Relaxed crystal structures

K10I9 (C2/m), relaxed in r2SCAN+rVV10:
{"group": "C2/m", "cell": {"a": 8.569, "b": 24.723, "c": 8.569, "beta": 109.49}, "sites": [["K", "4i", 0.2467, 0, 0.7542], ["K", "8j", 0.2455, 0.0979, 0.2453], ["K", "8j", 0.2493, 0.2007, 0.7484], ["I", "4g", 0, 0.1999, 0], ["I", "4g", 0, 0.3994, 0], ["I", "4h", 0, 0.1002, 0.5], ["I", "4h", 0, 0.3019, 0.5], ["I", "2d", 0, 0.5, 0.5]]}

K5I4 (C2/m), relaxed in r2SCAN+rVV10:
{"group": "C2/m", "cell": {"a": 8.643, "b": 24.277, "c": 8.644, "beta": 108.79}, "sites": [["K", "4i", 0.2381, 0, 0.7382], ["K", "8j", 0.2483, 0.0987, 0.2518], ["K", "8j", 0.2505, 0.1981, 0.751], ["I", "2a", 0, 0, 0], ["I", "4g", 0, 0.2005, 0], ["I", "4g", 0, 0.4012, 0], ["I", "4h", 0, 0.2987, 0.5], ["I", "2d", 0, 0.5, 0.5]]}

K3I5 (P4/mmm), relaxed in r2SCAN+rVV10:
{"group": "P4/mmm", "cell": {"a": 4.853, "c": 16.237}, "sites": [["K", "1c", 0.5, 0.5, 0], ["K", "2g", 0, 0, 0.2416], ["I", "1a", 0, 0, 0], ["I", "2h", 0.5, 0.5, 0.2088], ["I", "2h", 0.5, 0.5, 0.414]]}

K8I7 (Fm-3m), relaxed in r2SCAN+rVV10:
{"group": "Fm-3m", "cell": {"a": 13.994}, "sites": [["K", "24e", 0.247, 0, 0], ["K", "8c", 0.25, 0.25, 0.25], ["I", "4b", 0.5, 0.5, 0.5], ["I", "24d", 0, 0.25, 0.25]]}

K9I8 (P-3m1), relaxed in r2SCAN+rVV10:
{"group": "P-3m1", "cell": {"a": 4.921, "c": 36.884}, "sites": [["K", "2d", "1/3", "2/3", 0.0553], ["K", "2c", 0, 0, 0.1683], ["K", "2d", "1/3", "2/3", 0.7211], ["K", "2d", "1/3", "2/3", 0.3895], ["K", "1b", 0, 0, 0.5], ["I", "2d", "1/3", "2/3", 0.8872], ["I", "2d", "1/3", "2/3", 0.2237], ["I", "2c", 0, 0, 0.3342], ["I", "2d", "1/3", "2/3", 0.5553]]}
